Relaxed structures from a DFT study of Cr(CO)6 adsorbed on α-cristobalite SiO2(101) with 4.9 single silanols per nm²

They can include metastable forms and reference structures, such as a clean host or a free molecule. Learned potentials proposed many of the starting structures, and made any amorphous part.

A slab (C6CrH16O70Si32), relaxed in r2SCAN+rVV10 with the first 40 atoms held:
125
Lattice="12.8567 0 0 -2.0524 12.6918 0 0 0 29" pbc="T T F"
H 7.08 2.814 5
H 3.353 5.987 5
H -0.375 9.16 5
H 8.755 12.333 5
H 1.73 0.184 5.474
H 10.859 3.357 5.474
H 7.132 6.53 5.474
H 3.405 9.703 5.474
O 5.86 1.102 6.332
O 2.133 4.275 6.332
O 11.262 7.448 6.332
O 7.535 10.621 6.332
Si 6.589 2.542 6.355
Si 2.862 5.715 6.355
Si -0.866 8.888 6.355
Si 8.264 12.061 6.355
Si 2.254 0.294 6.843
O 9.267 0.518 6.773
Si 11.383 3.467 6.843
O 5.539 3.691 6.773
Si 7.656 6.64 6.843
O 1.812 6.864 6.773
Si 3.929 9.813 6.843
O 10.941 10.037 6.773
O 0 2.816 6.898
O 9.129 5.989 6.898
O 5.402 9.162 6.898
O 1.675 12.335 6.898
Si 5.232 0.017 7.345
O 2.383 1.84 7.29
Si 1.505 3.19 7.345
O 11.512 5.013 7.29
Si 10.634 6.363 7.345
O 7.785 8.186 7.29
Si 6.907 9.536 7.345
O 4.058 11.358 7.29
O 7.806 2.577 7.414
O 4.078 5.75 7.414
O 0.351 8.923 7.414
O 9.48 12.096 7.414
Si 9.106 1.72 7.849
O 10.408 2.675 7.864
Si 5.378 4.892 7.854
O 6.681 5.848 7.863
Si 1.651 8.065 7.852
O 2.953 9.021 7.863
Si 10.779 11.237 7.853
O -0.776 12.194 7.863
O 5.249 0.653 8.828
O 1.512 3.825 8.829
O 10.641 7.004 8.824
O 6.932 10.185 8.819
O 8.912 1.145 9.346
O 10.586 10.655 9.347
O 5.193 4.327 9.357
O 1.466 7.49 9.351
O 5.476 8.508 10.216
O 1.711 11.706 10.244
Si 4.571 0.418 10.269
O 0.057 2.183 10.275
Si 0.848 3.597 10.278
O 9.215 5.343 10.277
Si 9.982 6.77 10.273
Si 6.253 9.93 10.253
O 3.577 1.643 10.606
O -0.16 4.813 10.617
O 8.955 7.97 10.609
O 5.219 11.126 10.583
Si 9.385 1.347 10.88
Si 5.666 4.539 10.894
Si 1.941 7.712 10.884
Si 11.058 10.866 10.883
O 10.853 0.736 11.13
O 7.136 3.927 11.14
O 3.413 7.105 11.138
O -0.33 10.252 11.133
O 2.061 9.282 11.245
O -1.675 12.434 11.245
O 9.5 2.907 11.279
O 5.787 6.104 11.273
O 5.729 0.409 11.4
Si 12.398 1.114 11.388
O 2.014 3.618 11.4
Si 8.682 4.295 11.4
O 11.156 6.819 11.384
Si 4.959 7.484 11.37
O 7.404 9.959 11.386
Si 1.211 10.648 11.374
Si 5.006 12.245 11.735
O 8.325 0.555 11.813
Si 3.341 2.764 11.755
O 4.608 3.763 11.838
Si -0.388 5.949 11.753
O 0.891 6.935 11.837
Si 8.726 9.102 11.751
O 10.003 10.087 11.83
O 5.187 8.2 12.819
O 1.426 11.316 12.845
O -0.257 1.753 12.873
O 8.898 4.948 12.877
H 0.648 1.736 13.212
O 2.989 2.052 13.175
H 9.801 4.911 13.224
O -0.762 5.272 13.181
H 6.089 8.148 13.168
O 8.363 8.394 13.172
H 2.317 11.25 13.21
O 4.72 11.52 13.168
H 5.009 10.604 13.26
H 3.45 1.237 13.396
H -0.365 4.434 13.436
H 8.791 7.558 13.381
O 6.719 2.083 13.92
O 8.133 11.876 13.859
C 7.547 1.7 14.607
C 7.622 12.614 14.565
O 10.702 3.341 14.964
C 10.012 2.486 15.286
Cr 8.864 1.088 15.826
C 5.642 12.363 16.295
O 4.937 11.503 16.556
C 10.131 0.511 17.11
C 8.098 2.201 17.152
O 10.892 0.17 17.891
O 7.642 2.868 17.959

A slab (C6CrH16O70Si32), relaxed in r2SCAN+rVV10 with the first 40 atoms held:
125
Lattice="12.8567 0 0 -2.0524 12.6918 0 0 0 29" pbc="T T F"
H 7.08 2.814 5
H 3.353 5.987 5
H -0.375 9.16 5
H 8.755 12.333 5
H 1.73 0.184 5.474
H 10.859 3.357 5.474
H 7.132 6.53 5.474
H 3.405 9.703 5.474
O 5.86 1.102 6.332
O 2.133 4.275 6.332
O 11.262 7.448 6.332
O 7.535 10.621 6.332
Si 6.589 2.542 6.355
Si 2.862 5.715 6.355
Si -0.866 8.888 6.355
Si 8.264 12.061 6.355
Si 2.254 0.294 6.843
O 9.267 0.518 6.773
Si 11.383 3.467 6.843
O 5.539 3.691 6.773
Si 7.656 6.64 6.843
O 1.812 6.864 6.773
Si 3.929 9.813 6.843
O 10.941 10.037 6.773
O 0 2.816 6.898
O 9.129 5.989 6.898
O 5.402 9.162 6.898
O 1.675 12.335 6.898
Si 5.232 0.017 7.345
O 2.383 1.84 7.29
Si 1.505 3.19 7.345
O 11.512 5.013 7.29
Si 10.634 6.363 7.345
O 7.785 8.186 7.29
Si 6.907 9.536 7.345
O 4.058 11.358 7.29
O 7.806 2.577 7.414
O 4.078 5.75 7.414
O 0.351 8.923 7.414
O 9.48 12.096 7.414
Si 1.651 8.066 7.85
Si 9.106 1.719 7.853
O 10.408 2.675 7.864
Si 5.377 4.891 7.853
O 6.679 5.847 7.864
O 2.954 9.02 7.864
Si 10.78 11.238 7.855
O -0.774 12.193 7.864
O 5.242 0.655 8.825
O 1.532 3.838 8.819
O 10.656 6.998 8.828
O 6.917 10.169 8.829
O 5.18 4.311 9.347
O 1.456 7.496 9.348
O 8.917 1.15 9.353
O 10.59 10.676 9.358
O 0.094 2.14 10.212
O 9.183 5.338 10.233
Si 4.588 0.407 10.274
Si 0.859 3.568 10.254
Si 9.983 6.747 10.268
O 5.479 8.508 10.271
Si 6.259 9.928 10.28
O 1.778 11.666 10.27
O 3.552 1.598 10.616
O -0.183 4.755 10.591
O 8.979 7.963 10.61
O 5.245 11.136 10.627
Si 9.398 1.359 10.887
Si 5.657 4.508 10.883
Si 1.933 7.684 10.882
Si 11.069 10.872 10.896
O 10.872 0.753 11.126
O 7.13 3.897 11.116
O 3.405 7.076 11.118
O -0.313 10.264 11.126
O 9.516 2.924 11.269
O 5.779 6.072 11.263
O 2.044 9.239 11.302
O -1.671 12.434 11.294
O 5.763 0.459 11.382
Si 12.418 1.128 11.369
O 2.014 3.601 11.383
Si 8.669 4.294 11.37
O 11.14 6.738 11.399
Si 4.949 7.45 11.386
O 7.429 9.951 11.398
Si 1.23 10.631 11.399
Si -0.389 5.879 11.738
O 8.354 0.57 11.836
Si 3.33 2.735 11.753
O 4.612 3.715 11.829
O 0.88 6.879 11.811
Si 8.748 9.087 11.757
O 10.02 10.082 11.839
Si 5.021 12.278 11.758
O -0.219 1.856 12.814
O 8.871 4.984 12.834
O 5.144 8.1 12.867
O 1.435 11.303 12.87
H 0.679 1.802 13.17
O 2.965 2.03 13.176
H 9.753 4.902 13.217
O -0.669 5.157 13.174
H 6.047 8.082 13.211
O 8.395 8.371 13.175
H 2.33 11.251 13.234
O 4.653 11.607 13.189
H -0.408 4.231 13.251
H 3.364 1.175 13.366
H 8.806 7.521 13.358
H 5.021 10.751 13.426
O 2.804 5.501 13.812
O -0.69 8.363 13.963
C 2.297 6.226 14.533
C 0.15 7.978 14.635
O 3.265 9.667 14.943
C 2.606 8.793 15.274
Cr 1.496 7.368 15.823
C 0.356 5.928 16.297
O -0.333 5.056 16.558
C 2.804 6.793 17.066
C 0.745 8.45 17.181
O 3.592 6.453 17.82
O 0.298 9.101 18.007

A slab (C6CrH16O70Si32), relaxed in r2SCAN+rVV10 with the first 40 atoms held:
125
Lattice="12.8567 0 0 -2.0524 12.6918 0 0 0 29" pbc="T T F"
H 7.08 2.814 5
H 3.353 5.987 5
H -0.375 9.16 5
H 8.755 12.333 5
H 1.73 0.184 5.474
H 10.859 3.357 5.474
H 7.132 6.53 5.474
H 3.405 9.703 5.474
O 5.86 1.102 6.332
O 2.133 4.275 6.332
O 11.262 7.448 6.332
O 7.535 10.621 6.332
Si 6.589 2.542 6.355
Si 2.862 5.715 6.355
Si -0.866 8.888 6.355
Si 8.264 12.061 6.355
Si 2.254 0.294 6.843
O 9.267 0.518 6.773
Si 11.383 3.467 6.843
O 5.539 3.691 6.773
Si 7.656 6.64 6.843
O 1.812 6.864 6.773
Si 3.929 9.813 6.843
O 10.941 10.037 6.773
O 0 2.816 6.898
O 9.129 5.989 6.898
O 5.402 9.162 6.898
O 1.675 12.335 6.898
Si 5.232 0.017 7.345
O 2.383 1.84 7.29
Si 1.505 3.19 7.345
O 11.512 5.013 7.29
Si 10.634 6.363 7.345
O 7.785 8.186 7.29
Si 6.907 9.536 7.345
O 4.058 11.358 7.29
O 7.806 2.577 7.414
O 4.078 5.75 7.414
O 0.351 8.923 7.414
O 9.48 12.096 7.414
Si 1.652 8.066 7.849
Si 9.106 1.719 7.852
O 10.407 2.675 7.863
Si 5.378 4.891 7.852
O 6.679 5.848 7.863
O 2.953 9.022 7.864
Si 10.781 11.239 7.854
O -0.774 12.194 7.863
O 5.238 0.657 8.824
O 1.527 3.84 8.819
O 10.648 7.001 8.827
O 6.915 10.171 8.829
O 5.189 4.307 9.346
O 1.463 7.488 9.345
O 8.923 1.142 9.35
O 10.599 10.67 9.355
O 0.059 2.177 10.22
O 9.153 5.373 10.247
Si 4.573 0.434 10.273
Si 0.843 3.594 10.252
Si 9.966 6.774 10.268
O 5.44 8.544 10.273
Si 6.242 9.951 10.276
O 1.742 11.705 10.28
O 3.554 1.644 10.603
O -0.185 4.796 10.579
O 8.976 8.004 10.602
O 5.242 11.175 10.608
Si 9.392 1.374 10.885
Si 5.654 4.53 10.883
Si 1.927 7.702 10.88
Si 11.065 10.893 10.893
O 7.12 3.916 11.149
O 3.393 7.09 11.149
O 10.861 0.766 11.15
O 9.512 2.946 11.233
O 5.777 6.102 11.229
O -0.326 10.279 11.154
O 2.042 9.265 11.263
O -1.67 12.461 11.258
O 5.744 0.479 11.387
Si 12.409 1.146 11.372
O 1.993 3.621 11.387
Si 8.663 4.311 11.378
O 11.123 6.766 11.4
Si 4.94 7.471 11.388
O 7.403 9.966 11.403
Si 1.222 10.649 11.402
Si 3.32 2.77 11.749
Si -0.402 5.912 11.732
O 8.335 0.605 11.836
O 4.592 3.762 11.831
O 0.862 6.917 11.813
Si 8.737 9.122 11.753
O 9.998 10.128 11.837
Si 5.009 12.305 11.75
O -0.211 1.851 12.825
O 8.89 4.971 12.849
O 5.156 8.104 12.873
O 1.447 11.292 12.881
H 0.694 1.802 13.166
O 2.958 2.061 13.17
H 9.787 4.912 13.203
O -0.692 5.187 13.165
H 6.063 8.085 13.206
O 8.391 8.412 13.177
H 2.353 11.262 13.219
O 4.643 11.62 13.176
H -0.384 4.278 13.267
H 3.412 1.244 13.397
H 8.883 7.622 13.419
H 5.035 10.776 13.42
O 2.728 5.528 13.852
O -0.748 8.419 13.937
C 2.224 6.27 14.558
C 0.09 8.041 14.616
O 3.255 9.689 14.94
C 2.566 8.837 15.268
Cr 1.423 7.439 15.822
C 0.272 6.013 16.308
O -0.415 5.142 16.576
C 2.705 6.874 17.096
C 0.665 8.558 17.148
O 3.476 6.54 17.87
O 0.215 9.232 17.953

A slab (C6CrH16O70Si32), relaxed in r2SCAN+rVV10 with the first 40 atoms held:
125
Lattice="12.8567 0 0 -2.0524 12.6918 0 0 0 29" pbc="T T F"
H 7.08 2.814 5
H 3.353 5.987 5
H -0.375 9.16 5
H 8.755 12.333 5
H 1.73 0.184 5.474
H 10.859 3.357 5.474
H 7.132 6.53 5.474
H 3.405 9.703 5.474
O 5.86 1.102 6.332
O 2.133 4.275 6.332
O 11.262 7.448 6.332
O 7.535 10.621 6.332
Si 6.589 2.542 6.355
Si 2.862 5.715 6.355
Si -0.866 8.888 6.355
Si 8.264 12.061 6.355
Si 2.254 0.294 6.843
O 9.267 0.518 6.773
Si 11.383 3.467 6.843
O 5.539 3.691 6.773
Si 7.656 6.64 6.843
O 1.812 6.864 6.773
Si 3.929 9.813 6.843
O 10.941 10.037 6.773
O 0 2.816 6.898
O 9.129 5.989 6.898
O 5.402 9.162 6.898
O 1.675 12.335 6.898
Si 5.232 0.017 7.345
O 2.383 1.84 7.29
Si 1.505 3.19 7.345
O 11.512 5.013 7.29
Si 10.634 6.363 7.345
O 7.785 8.186 7.29
Si 6.907 9.536 7.345
O 4.058 11.358 7.29
O 7.806 2.577 7.414
O 4.078 5.75 7.414
O 0.351 8.923 7.414
O 9.48 12.096 7.414
Si 1.649 8.066 7.844
Si 10.782 11.238 7.849
Si 9.105 1.721 7.853
O 10.409 2.673 7.865
Si 5.374 4.892 7.854
O 6.681 5.843 7.866
O 2.955 9.016 7.865
O -0.775 12.195 7.863
O 5.282 0.661 8.822
O 1.513 3.821 8.831
O 10.66 6.973 8.839
O 6.954 10.147 8.838
O 1.425 7.489 9.331
O 10.608 10.646 9.341
O 8.904 1.161 9.355
O 5.145 4.34 9.355
O 1.827 11.625 10.195
Si 4.638 0.361 10.265
O 0.125 2.146 10.296
Si 0.898 3.569 10.301
O 9.273 5.277 10.301
Si 10.05 6.699 10.305
O 5.583 8.421 10.272
Si 6.34 9.852 10.295
O 3.6 1.534 10.638
O 5.282 11.019 10.648
O -0.113 4.764 10.685
O 9.005 7.881 10.663
Si 1.982 7.665 10.836
Si 9.415 1.309 10.884
Si 5.677 4.461 10.879
Si -1.722 10.845 10.859
O 7.157 3.839 10.981
O 3.445 6.992 10.953
O 10.894 0.693 11.052
O -0.246 10.226 11.066
O 2.151 9.223 11.238
O -1.619 12.406 11.245
Si 4.958 7.388 11.345
Si 1.299 10.592 11.332
O 5.805 0.349 11.386
Si 12.426 1.073 11.379
O 9.499 2.847 11.371
O 2.096 3.57 11.385
Si 8.67 4.233 11.389
O 5.791 6.005 11.371
O 11.218 6.73 11.417
O 7.508 9.875 11.413
O 8.399 0.465 11.82
Si 3.381 2.674 11.771
O 4.675 3.643 11.846
Si -0.296 5.913 11.822
O 0.966 6.922 11.835
Si 8.85 9.044 11.777
O 10.113 10.048 11.823
Si 5.066 12.176 11.756
O 5.057 8.165 12.781
O 1.491 11.286 12.797
O 12.519 1.672 12.884
O 8.81 4.839 12.889
H 8.656 5.779 13.036
H 0.54 1.888 13.223
O 3.031 1.974 13.195
O 8.696 8.283 13.209
H 2.383 11.245 13.165
O 4.763 11.486 13.205
H 3.322 1.064 13.319
O -0.379 5.321 13.315
H 5.056 10.57 13.298
H 11.783 4.702 13.558
H 4.929 7.645 13.577
O 8.359 11.817 13.791
O 6.933 2.063 13.92
H 9.027 8.736 13.987
C 7.87 12.589 14.477
C 7.778 1.673 14.58
O 10.878 3.396 14.881
C 10.232 2.506 15.191
Cr 9.144 1.063 15.754
C 5.972 12.314 16.258
O 5.302 11.433 16.541
C 10.486 0.506 16.962
C 8.408 2.138 17.127
O 11.301 0.17 17.689
O 7.972 2.78 17.965
